Relaxed structures: Fm-3m NaCl(100) on Fm-3m BaF2(111)

8 cells of NaCl(100) on 7 of BaF2(111), with [01-1] along [1-21]; the film is strained by −3.0% and −4.0% in the plane and +1.5% along its normal. The learned potential PET-MAD placed the film on the substrate, for up to three pairs of terminations. DFT then relaxed up to 6 Å on each side of the interface, with the rest of the substrate held and the rest of the film rigid, and the same atoms of each slab alone.

The interface (42 Ba, 56 Cl, 84 F and 56 Na atoms), relaxed in r2SCAN+rVV10:
238
Lattice="0 7.5386 0 -15.2334 -3.7693 0 0 0 53.76" pbc="T T F"
F -13.057 -0.002 7.459
F -8.704 -0.002 7.459
F -4.352 -0.002 7.459
F -10.881 3.768 7.459
F -6.528 3.768 7.459
F -2.176 3.768 7.459
F 0 7.537 7.459
Ba -13.06 -2.518 8.284
Ba -10.884 1.251 8.284
Ba -6.532 1.251 8.284
Ba -2.179 1.251 8.284
Ba -8.708 5.02 8.284
Ba -4.355 5.02 8.284
Ba -0.003 5.02 8.284
F -10.882 -1.26 9.192
F -6.529 -1.26 9.192
F -13.058 2.509 9.192
F -8.706 2.509 9.192
F -4.353 2.509 9.192
F -0.001 2.509 9.192
F -2.177 6.278 9.192
F -13.056 -2.511 10.929
F -10.88 1.258 10.929
F -6.528 1.258 10.929
F -2.175 1.258 10.929
F -8.704 5.028 10.929
F -4.352 5.027 10.929
F 0.001 5.027 10.929
Ba -10.886 -1.257 11.838
Ba -6.533 -1.257 11.838
Ba -13.062 2.512 11.838
Ba -8.709 2.512 11.838
Ba -4.357 2.512 11.838
Ba -0.005 2.512 11.838
Ba -2.181 6.282 11.838
F -13.057 0 12.739
F -8.705 0 12.739
F -4.352 0 12.739
F 0 0 12.739
F -10.881 3.769 12.739
F -6.529 3.769 12.739
F -2.176 3.769 12.739
F -10.881 -1.256 14.516
F -6.529 -1.256 14.516
F -13.057 2.513 14.516
F -8.705 2.513 14.516
F -4.352 2.513 14.516
F 0 2.513 14.516
F -2.176 6.282 14.516
Ba -13.057 0 15.405
Ba -8.705 0 15.405
Ba -4.352 0 15.405
Ba 0 0 15.405
Ba -10.881 3.769 15.405
Ba -6.529 3.769 15.405
Ba -2.176 3.769 15.405
F -13.057 -2.513 16.293
F -10.881 1.256 16.293
F -6.529 1.256 16.293
F -2.176 1.256 16.293
F -8.705 5.026 16.293
F -4.352 5.026 16.293
F 0 5.026 16.293
F -13.057 0 18.07
F -8.705 0 18.07
F -4.352 0 18.07
F 0 0 18.07
F -10.881 3.769 18.07
F -6.529 3.769 18.07
F -2.176 3.769 18.07
Ba -13.057 -2.513 18.958
Ba -10.881 1.256 18.958
Ba -6.529 1.256 18.958
Ba -2.176 1.256 18.958
Ba -8.705 5.026 18.958
Ba -4.352 5.026 18.958
Ba 0 5.026 18.958
F -10.881 -1.256 19.847
F -6.529 -1.256 19.847
F -13.057 2.513 19.847
F -8.705 2.513 19.847
F -4.352 2.513 19.847
F 0 2.513 19.847
F -2.176 6.282 19.847
F -13.057 -2.513 21.624
F -10.881 1.256 21.624
F -6.529 1.256 21.624
F -2.176 1.256 21.624
F -8.705 5.026 21.624
F -4.352 5.026 21.624
F 0 5.026 21.624
Ba -15.232 -1.253 22.522
Ba -10.879 -1.254 22.517
Ba -6.527 -1.26 22.516
Ba -13.061 2.51 22.515
Ba -8.707 2.515 22.518
Ba -4.355 2.516 22.523
Ba -2.177 6.279 22.514
F -13.048 0 23.442
F -8.699 0.004 23.424
F -4.354 -0.001 23.41
F -0.001 0 23.411
F -10.889 3.773 23.424
F -6.539 3.769 23.446
F -2.176 3.766 23.445
F -15.226 -1.252 25.163
F -6.551 -1.257 25.172
F -10.883 -1.235 25.167
F -13.039 2.514 25.17
F -8.705 2.536 25.169
F -4.36 2.516 25.163
F -2.174 6.289 25.163
Ba -13.021 -0.001 26.086
Ba -8.656 0.004 26.067
Ba -4.334 0 26.054
Ba -0.025 -0.001 26.056
Ba -10.934 3.774 26.067
Ba -6.563 3.768 26.09
Ba -2.173 3.768 26.082
F -4.402 5.056 26.738
F -15.167 1.29 26.761
F -13.167 -2.482 26.973
F -10.704 1.317 26.966
F -6.434 1.284 26.975
F -2.184 1.274 26.984
F -8.889 5.088 26.963
Na -13.612 -2.357 29.226
Na -9.734 -2.339 29.222
Na -9.922 1.429 29.212
Na -6.043 1.41 29.229
Na -2.215 1.407 29.241
Cl -11.784 -0.473 29.299
Cl -7.935 -0.435 29.337
Cl -11.723 3.33 29.328
Cl -7.875 3.291 29.3
Cl -4.1 3.296 29.293
Cl -0.338 3.294 29.295
Cl -4.117 -0.455 29.351
Cl -0.314 7.087 29.351
Na -13.692 1.441 29.467
Na -5.981 5.211 29.493
Na -2.218 5.209 29.546
Cl -13.637 -2.342 32.144
Cl -9.819 -2.34 32.13
Na -11.731 -0.468 32.129
Cl -9.85 1.429 32.132
Cl -6.03 1.427 32.147
Cl -2.218 1.425 32.149
Na -11.727 3.326 32.145
Na -7.938 3.299 32.129
Na -4.125 3.29 32.143
Na -0.31 3.29 32.141
Na -7.943 -0.441 32.151
Na -4.127 -0.435 32.184
Cl -13.65 1.429 32.186
Cl -6.02 5.198 32.197
Cl -2.218 5.197 32.216
Na -0.307 7.103 32.182
Na -13.643 -2.34 34.982
Na -9.835 -2.34 34.982
Cl -11.739 -0.456 34.982
Cl -7.93 -0.456 34.982
Cl -4.122 -0.456 34.982
Na -13.643 1.429 34.982
Na -9.835 1.429 34.982
Na -6.026 1.429 34.982
Na -2.218 1.429 34.982
Cl -11.739 3.314 34.982
Cl -7.93 3.314 34.982
Cl -4.122 3.313 34.982
Cl -0.314 3.314 34.982
Na -6.026 5.198 34.982
Na -2.218 5.198 34.982
Cl -0.314 7.083 34.982
Cl -13.643 -2.34 37.8
Cl -9.835 -2.34 37.8
Na -11.739 -0.456 37.8
Na -7.93 -0.456 37.8
Na -4.122 -0.456 37.8
Cl -13.643 1.429 37.8
Cl -9.835 1.429 37.8
Cl -6.026 1.429 37.8
Cl -2.218 1.429 37.8
Na -11.739 3.314 37.8
Na -7.93 3.314 37.8
Na -4.122 3.313 37.8
Na -0.314 3.314 37.8
Cl -6.026 5.198 37.8
Cl -2.218 5.198 37.8
Na -0.314 7.083 37.8
Na -13.643 -2.34 40.619
Na -9.835 -2.34 40.619
Cl -11.739 -0.456 40.619
Cl -7.93 -0.456 40.619
Cl -4.122 -0.456 40.619
Na -13.643 1.429 40.619
Na -9.835 1.429 40.619
Na -6.026 1.429 40.619
Na -2.218 1.429 40.619
Cl -11.739 3.314 40.619
Cl -7.93 3.314 40.619
Cl -4.122 3.313 40.619
Cl -0.314 3.314 40.619
Na -6.026 5.198 40.619
Na -2.218 5.198 40.619
Cl -0.314 7.083 40.619
Cl -13.638 -2.339 43.422
Cl -9.829 -2.339 43.422
Cl -13.638 1.43 43.422
Cl -9.829 1.43 43.422
Cl -6.021 1.43 43.422
Cl -2.213 1.43 43.422
Cl -6.021 5.199 43.422
Cl -2.213 5.199 43.422
Na -11.733 -0.454 43.458
Na -7.925 -0.454 43.458
Na -4.117 -0.454 43.458
Na -11.733 3.316 43.458
Na -7.925 3.316 43.458
Na -4.117 3.316 43.458
Na -0.308 3.316 43.458
Na -0.308 7.085 43.458
Na -13.639 -2.341 46.186
Na -9.831 -2.341 46.186
Na -13.639 1.429 46.186
Na -9.831 1.429 46.186
Na -6.023 1.429 46.186
Na -2.214 1.429 46.186
Na -6.023 5.198 46.186
Na -2.214 5.198 46.186
Cl -11.734 -0.456 46.309
Cl -7.926 -0.456 46.309
Cl -4.118 -0.456 46.309
Cl -11.734 3.313 46.309
Cl -7.926 3.313 46.309
Cl -4.118 3.313 46.309
Cl -0.309 3.313 46.309
Cl -0.309 7.082 46.309

The strained slab of Fm-3m NaCl(100) alone (56 Cl and 56 Na atoms), relaxed in r2SCAN+rVV10:
112
Lattice="0 7.5386 0 -15.2334 -3.7693 0 0 0 30.24" pbc="T T F"
Cl -11.741 -0.448 6.617
Cl -7.932 -0.449 6.616
Cl -4.123 -0.448 6.615
Cl -11.74 3.321 6.614
Cl -7.931 3.321 6.616
Cl -4.124 3.321 6.617
Cl -0.316 3.321 6.619
Cl -0.315 7.09 6.614
Na -13.646 -2.333 6.735
Na -9.84 -2.333 6.74
Na -13.643 1.436 6.741
Na -9.833 1.436 6.741
Na -6.027 1.436 6.734
Na -2.22 1.438 6.734
Na -6.03 5.206 6.743
Na -2.22 5.206 6.741
Cl -13.645 -2.334 9.496
Cl -9.837 -2.334 9.498
Na -11.742 -0.449 9.456
Na -7.934 -0.447 9.457
Na -4.126 -0.447 9.457
Cl -13.645 1.436 9.497
Cl -9.838 1.436 9.498
Cl -6.03 1.436 9.495
Cl -2.221 1.436 9.496
Na -11.742 3.322 9.453
Na -7.935 3.32 9.453
Na -4.126 3.32 9.45
Na -0.318 3.321 9.453
Cl -6.029 5.205 9.498
Cl -2.221 5.206 9.497
Na -0.317 7.091 9.454
Na -13.647 -2.332 12.299
Na -9.839 -2.332 12.299
Cl -11.743 -0.447 12.299
Cl -7.934 -0.447 12.299
Cl -4.126 -0.447 12.299
Na -13.647 1.438 12.299
Na -9.839 1.438 12.299
Na -6.03 1.438 12.299
Na -2.222 1.438 12.299
Cl -11.743 3.322 12.299
Cl -7.934 3.322 12.299
Cl -4.126 3.322 12.299
Cl -0.318 3.322 12.299
Na -6.03 5.207 12.299
Na -2.222 5.207 12.299
Cl -0.318 7.092 12.299
Cl -13.647 -2.332 15.117
Cl -9.839 -2.332 15.117
Na -11.743 -0.447 15.117
Na -7.934 -0.447 15.117
Na -4.126 -0.447 15.117
Cl -13.647 1.438 15.117
Cl -9.839 1.438 15.117
Cl -6.03 1.438 15.117
Cl -2.222 1.438 15.117
Na -11.743 3.322 15.117
Na -7.934 3.322 15.117
Na -4.126 3.322 15.117
Na -0.318 3.322 15.117
Cl -6.03 5.207 15.117
Cl -2.222 5.207 15.117
Na -0.318 7.092 15.117
Na -13.647 -2.332 17.935
Na -9.839 -2.332 17.935
Cl -11.743 -0.447 17.935
Cl -7.934 -0.447 17.935
Cl -4.126 -0.447 17.935
Na -13.647 1.438 17.935
Na -9.839 1.438 17.935
Na -6.03 1.438 17.935
Na -2.222 1.438 17.935
Cl -11.743 3.322 17.935
Cl -7.934 3.322 17.935
Cl -4.126 3.322 17.935
Cl -0.318 3.322 17.935
Na -6.03 5.207 17.935
Na -2.222 5.207 17.935
Cl -0.318 7.092 17.935
Cl -13.642 -2.331 20.738
Cl -9.833 -2.331 20.738
Cl -13.642 1.439 20.738
Cl -9.833 1.439 20.738
Cl -6.025 1.439 20.738
Cl -2.217 1.439 20.738
Cl -6.025 5.208 20.738
Cl -2.217 5.208 20.738
Na -11.737 -0.445 20.775
Na -7.929 -0.445 20.775
Na -4.121 -0.445 20.775
Na -11.737 3.324 20.775
Na -7.929 3.324 20.775
Na -4.121 3.324 20.775
Na -0.312 3.324 20.775
Na -0.312 7.094 20.775
Na -13.643 -2.332 23.503
Na -9.835 -2.332 23.503
Na -13.643 1.437 23.503
Na -9.835 1.437 23.503
Na -6.027 1.437 23.503
Na -2.218 1.437 23.503
Na -6.027 5.207 23.503
Na -2.218 5.207 23.503
Cl -11.738 -0.448 23.626
Cl -7.93 -0.448 23.626
Cl -4.122 -0.448 23.626
Cl -11.738 3.322 23.626
Cl -7.93 3.322 23.626
Cl -4.122 3.322 23.626
Cl -0.313 3.322 23.626
Cl -0.313 7.091 23.626
